Relaxed point defects in NbSi2 (P6222)

Each is one defect in a periodic cell, named by the atoms that it adds and removes. Nearby atoms may have rearranged, and its site needn't be the most stable one. Unless it was free, the lattice is the bulk crystal's, which may come from another functional.

Rh in place of one Nb atom (Nb23RhSi48), relaxed in r2SCAN:
72
Lattice="4.7955 8.3061 0 4.7955 -8.3061 0 0 0 -13.1587" pbc="T T T"
Si 7.196 -2.823 -13.157
Nb 4.798 4.155 -13.152
Si 4.79 -6.969 -13.142
Si 4.805 -1.332 -13.142
Nb 5.988 -6.221 -10.972
Si 3.551 -4.817 -10.963
Si 6.046 -3.485 -10.963
Nb 3.61 -2.081 -10.972
Si 5.944 -0.66 -10.958
Si 1.175 -0.634 -10.962
Si 3.628 0.638 -10.962
Si 8.449 0.663 -10.958
Nb 5.967 2.07 -10.976
Si 3.545 3.489 -10.962
Si 6.053 4.82 -10.962
Nb 3.63 6.24 -10.975
Nb 3.601 -6.228 -8.774
Si 6.062 -4.814 -8.769
Si 3.537 -3.489 -8.769
Nb 1.206 -2.071 -8.771
Nb 5.999 -2.074 -8.774
Si 3.659 -0.666 -8.765
Si 8.462 -0.66 -8.769
Si 1.145 0.669 -8.765
Si 5.933 0.664 -8.769
Nb 3.597 2.075 -8.771
Si 6.055 3.487 -8.772
Si 3.544 4.823 -8.772
Si 4.8 -6.984 -6.579
Nb 4.8 -4.151 -6.58
Si 2.402 -2.837 -6.578
Si 7.197 -2.832 -6.578
Si 4.799 -1.319 -6.579
Nb 2.402 0.002 -6.578
Nb 7.197 0.002 -6.578
Si 4.799 1.322 -6.577
Si 2.402 2.84 -6.578
Si 7.197 2.836 -6.578
Nb 4.8 4.155 -6.576
Si 4.801 6.987 -6.577
Si 3.544 -4.819 -4.385
Si 6.055 -3.483 -4.385
Nb 3.597 -2.071 -4.385
Si 1.144 -0.666 -4.391
Si 5.933 -0.66 -4.388
Si 3.659 0.669 -4.391
Si 8.461 0.664 -4.387
Nb 1.206 2.075 -4.385
Nb 5.998 2.078 -4.382
Si 3.537 3.493 -4.387
Si 6.061 4.818 -4.387
Nb 3.6 6.232 -4.383
Nb 3.63 -6.236 -2.181
Si 6.052 -4.816 -2.194
Si 3.544 -3.485 -2.194
Nb 5.967 -2.065 -2.181
Si 8.449 -0.66 -2.198
Si 3.627 -0.634 -2.194
Si 1.175 0.638 -2.193
Si 5.943 0.664 -2.198
Nb 3.61 2.085 -2.185
Si 6.046 3.489 -2.193
Si 3.551 4.822 -2.193
Nb 5.987 6.225 -2.185
Nb 4.798 -4.151 -0.004
Si 2.401 -2.897 0.001
Rh 2.401 0.001 0
Nb 7.196 0.002 0.001
Si 4.807 1.336 -0.014
Si 7.196 2.828 0.001
Si 2.401 2.903 0.001
Si 4.79 6.974 -0.014
